Relaxed crystal structures

Ti3AlO (Cmcm), relaxed in r2SCAN:
{"group": "Cmcm", "cell": {"a": 3.018, "b": 10.685, "c": 8.498}, "sites": [["Ti", "4c", 0, 0.0327, 0.25], ["Ti", "8f", 0, 0.3693, 0.0288], ["Al", "4c", 0, 0.7474, 0.25], ["O", "4a", 0, 0, 0]]}

Ti3SnO (Cmcm), relaxed in r2SCAN:
{"group": "Cmcm", "cell": {"a": 3.129, "b": 11.186, "c": 8.466}, "sites": [["Ti", "4c", 0, 0.0285, 0.25], ["Ti", "8f", 0, 0.379, 0.0362], ["Sn", "4c", 0, 0.7432, 0.25], ["O", "4a", 0, 0, 0]]}

Ti3SnO (Pm-3m), relaxed in r2SCAN:
{"group": "Pm-3m", "cell": {"a": 4.207}, "sites": [["Ti", "3c", 0, 0.5, 0.5], ["Sn", "1a", 0, 0, 0], ["O", "1b", 0.5, 0.5, 0.5]]}

Ti3InO (Cmcm), no spin, relaxed in r2SCAN:
{"group": "Cmcm", "cell": {"a": 3.055, "b": 11.085, "c": 8.784}, "sites": [["Ti", "4c", 0, 0.0227, 0.25], ["Ti", "8f", 0, 0.3786, 0.0228], ["In", "4c", 0, 0.749, 0.25], ["O", "4a", 0, 0, 0]]}

ScTiO (P4/nmm), relaxed in r2SCAN:
{"group": "P4/nmm", "origin": 2, "cell": {"a": 3.191, "c": 7.862}, "sites": [["Sc", "2c", 0.25, 0.25, 0.1511], ["Ti", "2c", 0.25, 0.25, 0.5936], ["O", "2c", 0.25, 0.25, 0.872]]}

ScTiO (P3m1), relaxed in r2SCAN:
{"group": "P3m1", "cell": {"a": 3.079, "c": 4.995}, "sites": [["O", "1a", 0, 0, 0], ["Sc", "1b", "1/3", "2/3", 0.2613], ["Ti", "1c", "2/3", "1/3", 0.7509]]}
